Relaxed surfaces of Sc6B8NF (P21/m)

Miller indices refer to the conventional cell with roughly a = 5.5 Å, b = 3.2 Å, c = 19.5 Å, beta = 95.4°. A slab's termination, or an adsorbate's site, needn't be the most stable one. Unless it was free, the lattice is the bulk crystal's, which may come from another functional.

A (211) slab (80 B, 10 F, 10 N and 60 Sc atoms), relaxed in r2SCAN:
160
Lattice="8.3607 0 0 1.2356 19.7764 0 0 0 27.2283" pbc="T T F"
Sc 6.885 3.699 7.836
B 1.976 5.273 7.807
B 0.405 5.306 7.938
Sc 6.802 6.962 8.412
B 5.099 5.161 8.584
B 3.354 5.104 8.717
N 8.061 1.945 8.829
Sc 1.395 3.361 8.907
Sc 6.273 0.721 9.023
Sc 6.806 10.622 9.032
B 1.997 12.298 9.04
B 8.785 12.294 9.157
F 5.849 19.125 9.185
B 5.04 8.67 9.314
Sc 1.507 6.917 9.413
B 8.059 5.081 9.523
B 3.496 8.616 9.647
Sc 6.769 13.937 9.58
Sc 0.678 0.453 9.793
B 5.112 12.162 9.824
F 2.599 1.635 9.878
Sc 4.521 3.252 9.879
B 6.268 4.983 9.852
B 3.374 12.14 9.94
Sc 1.499 10.251 10.007
N 8.713 18.907 10.041
B 8.039 8.523 10.113
Sc 6.84 17.419 10.24
B 6.315 8.465 10.427
B 5.08 15.687 10.441
B 2.683 4.856 10.488
Sc 4.486 6.611 10.476
Sc 1.535 13.922 10.621
B 8.08 12.023 10.728
B 3.456 15.661 10.742
Sc 7.397 3.06 10.807
N 5.676 1.54 10.896
B 0.893 4.75 10.855
Sc 1.506 17.05 10.906
Sc 3.952 0.306 11.101
B 2.672 8.338 11.115
Sc 4.498 10.199 11.118
B 6.282 11.964 11.074
F 3.196 18.94 11.144
B 8.055 15.546 11.323
B 0.895 8.285 11.438
Sc 7.478 6.495 11.478
B 5.695 4.688 11.552
B 6.309 15.401 11.647
B 2.684 11.855 11.712
Sc 4.495 13.632 11.682
B 3.896 4.592 11.839
F 0.315 1.209 11.878
Sc 2.146 2.924 11.943
Sc 7.987 19.759 11.862
B 5.681 8.166 12.145
Sc 7.492 9.979 12.084
B 0.921 11.792 12.065
N 6.305 18.516 12.116
B 2.713 15.409 12.342
Sc 4.541 17.093 12.37
B 0.299 4.491 12.533
Sc 2.104 6.298 12.489
B 3.917 8.102 12.471
B 9.287 15.303 12.639
Sc 7.5 13.479 12.682
Sc 5.049 2.672 12.843
B 5.707 11.669 12.771
B 6.885 4.38 12.883
N 3.29 1.221 12.953
B 8.672 7.981 13.126
Sc 2.109 9.808 13.108
B 3.909 11.609 13.081
Sc 7.457 16.844 13.197
F 9.219 18.565 13.298
Sc 2.838 19.751 13.265
B 5.708 15.171 13.364
B 3.304 4.353 13.539
Sc 5.091 6.123 13.531
B 6.885 7.937 13.477
Sc 2.12 13.299 13.697
B 3.907 15.069 13.689
B 8.687 11.484 13.751
F 6.353 0.857 13.93
B 1.504 4.25 13.864
Sc 8.115 2.578 14.031
Sc 5.609 19.447 13.964
B 3.302 7.812 14.147
Sc 5.102 9.613 14.12
B 6.9 11.44 14.102
B 8.687 15.042 14.345
N 3.922 18.201 14.275
Sc 2.162 16.749 14.386
Sc 8.072 5.943 14.547
B 1.504 7.752 14.457
B 6.285 4.119 14.59
Sc 5.108 13.123 14.739
B 6.913 14.93 14.696
B 3.294 11.319 14.757
Sc 2.67 2.328 14.858
B 4.499 4.013 14.887
N 0.906 0.906 15.112
Sc 8.08 9.442 15.145
B 1.53 11.255 15.083
B 6.29 7.629 15.163
Sc 5.065 16.497 15.285
B 3.315 14.83 15.39
F 6.897 18.213 15.35
Sc 8.82 19.439 15.367
Sc 2.717 5.789 15.546
B 4.528 7.566 15.516
B 0.902 4.02 15.581
B 1.516 14.733 15.676
B 6.316 11.136 15.79
Sc 8.094 12.927 15.75
B 7.517 3.876 15.905
F 4.016 0.481 16.084
Sc 2.713 9.222 16.11
B 4.539 11.083 16.114
Sc 3.259 19.116 16.128
B 0.93 7.457 16.154
Sc 5.705 2.371 16.322
N 1.536 17.881 16.332
B 6.318 14.671 16.374
Sc 8.175 16.361 16.421
B 3.755 3.761 16.486
B 7.492 7.398 16.5
Sc 5.676 5.499 16.608
B 4.528 14.565 16.741
B 2.131 3.735 16.787
B 0.896 10.957 16.801
Sc 2.725 12.81 16.752
Sc 0.371 2.003 16.988
B 7.533 10.898 17.115
N 6.859 0.514 17.187
Sc 5.713 9.17 17.221
B 3.838 7.281 17.288
Sc 2.69 16.169 17.349
B 2.1 7.259 17.404
B 0.943 14.439 17.376
F 4.612 17.786 17.35
Sc 6.534 18.969 17.435
Sc 0.443 5.484 17.648
B 3.715 10.806 17.581
B 7.513 14.34 17.706
Sc 5.705 12.504 17.816
B 2.171 10.752 17.914
F 1.362 0.296 18.043
B 6.787 7.127 18.071
B 5.214 7.123 18.189
Sc 8.766 8.799 18.196
Sc 9.299 18.701 18.206
Sc 5.817 16.06 18.321
N 7.511 17.476 18.399
B 3.858 14.318 18.511
B 2.113 14.261 18.644
Sc 8.77 12.459 18.816
B 6.806 14.115 19.29
B 5.235 14.149 19.421
Sc 8.687 15.723 19.392

A (111) slab (64 B, 8 F, 8 N and 48 Sc atoms), relaxed in r2SCAN:
128
Lattice="6.3238 0 0 0.057 19.8149 0 0 0 25.9145" pbc="T T F"
F 1.66 0.178 7.459
B 3.186 12.141 7.731
B 6.349 12.148 7.733
Sc 3.307 3.638 7.854
Sc 6.282 3.569 7.92
N 4.755 2.014 8.139
B 1.606 12.072 8.177
B 4.767 12.073 8.175
B 3.172 15.896 8.335
B 6.337 15.868 8.301
Sc 6.185 0.505 8.436
Sc 0.04 6.848 8.509
Sc 3.19 6.858 8.508
Sc 3.185 0.704 8.839
B 1.591 15.829 8.781
B 4.753 15.788 8.764
Sc 0.029 10.134 8.951
Sc 3.19 10.132 8.954
B 1.621 5.02 9.054
B 4.784 5.028 9.096
Sc 3.179 13.8 9.431
Sc 6.347 13.809 9.431
N 4.827 19.13 9.495
B 1.612 8.342 9.649
B 4.776 8.336 9.646
F 1.466 19.02 9.771
B 0.041 4.824 9.946
B 3.202 4.843 9.934
B 1.607 11.841 10.046
B 4.767 11.841 10.045
Sc 6.261 17.387 9.986
Sc 3.21 17.422 10.12
Sc 4.718 3 10.439
Sc 1.658 3.028 10.462
B 0.033 8.224 10.515
B 3.195 8.226 10.518
B 1.59 15.519 10.645
B 4.756 15.488 10.625
B 3.188 11.718 10.927
B 6.349 11.727 10.928
N 3.169 1.433 10.975
Sc 1.618 6.393 11.141
Sc 4.778 6.397 11.144
F 6.243 1.371 11.314
Sc 4.64 19.774 11.43
B 3.173 15.273 11.506
B 6.345 15.309 11.516
Sc 1.611 9.863 11.606
Sc 4.772 9.861 11.607
Sc 1.708 0.145 11.722
B 0.037 4.519 11.729
B 3.2 4.535 11.727
Sc 1.6 13.382 12.063
Sc 4.768 13.379 12.061
N 3.187 18.413 12.176
F 6.34 18.548 12.247
B 0.034 7.968 12.306
B 3.195 7.97 12.308
B 1.617 4.324 12.599
B 4.787 4.302 12.602
B 3.189 11.476 12.722
B 6.351 11.474 12.721
Sc 4.703 16.758 12.672
Sc 1.662 16.804 12.778
Sc 3.142 2.513 13.137
Sc 0.101 2.559 13.242
B 1.615 7.84 13.193
B 4.777 7.843 13.193
B 3.187 14.992 13.315
B 6.341 15.015 13.313
B 1.609 11.346 13.607
B 4.77 11.348 13.608
F 4.788 0.768 13.668
N 1.617 0.903 13.738
Sc 0.037 5.937 13.853
Sc 3.205 5.934 13.852
B 1.604 14.781 14.188
B 4.767 14.798 14.185
Sc 3.096 19.171 14.193
Sc 0.032 9.455 14.308
Sc 3.194 9.453 14.309
B 1.631 4.043 14.409
B 4.783 4.008 14.399
Sc 0.222 19.357 14.485
F 4.885 17.945 14.601
Sc 3.186 12.924 14.774
Sc 6.35 12.919 14.77
N 1.635 17.883 14.94
B 1.616 7.599 14.987
B 4.779 7.589 14.987
B 0.048 3.828 15.289
B 3.214 3.797 15.269
B 1.609 11.09 15.397
B 4.771 11.092 15.399
Sc 0.086 16.317 15.476
Sc 3.146 16.289 15.453
Sc 1.594 1.894 15.794
Sc 4.867 1.929 15.929
B 0.037 7.475 15.869
B 3.197 7.475 15.869
B 1.602 14.474 15.98
B 4.763 14.492 15.968
F 3.338 0.296 16.144
B 3.192 10.974 16.266
B 6.352 10.981 16.268
N 6.301 0.187 16.419
Sc 1.625 5.516 16.484
Sc 4.782 5.508 16.484
B 6.344 14.288 16.818
B 3.184 14.297 16.86
Sc 1.614 9.185 16.961
Sc 4.775 9.182 16.964
B 3.213 3.487 17.133
Sc 1.619 18.612 17.076
B 0.051 3.528 17.151
Sc 1.614 12.458 17.406
Sc 4.764 12.469 17.406
Sc 4.943 18.812 17.479
B 1.632 3.42 17.579
B 4.791 3.449 17.613
B 0.037 7.243 17.739
B 3.198 7.244 17.738
N 6.373 17.302 17.776
Sc 4.846 15.747 17.994
Sc 1.498 15.679 18.06
B 1.618 7.175 18.184
B 4.78 7.168 18.182
F 3.145 19.138 18.455
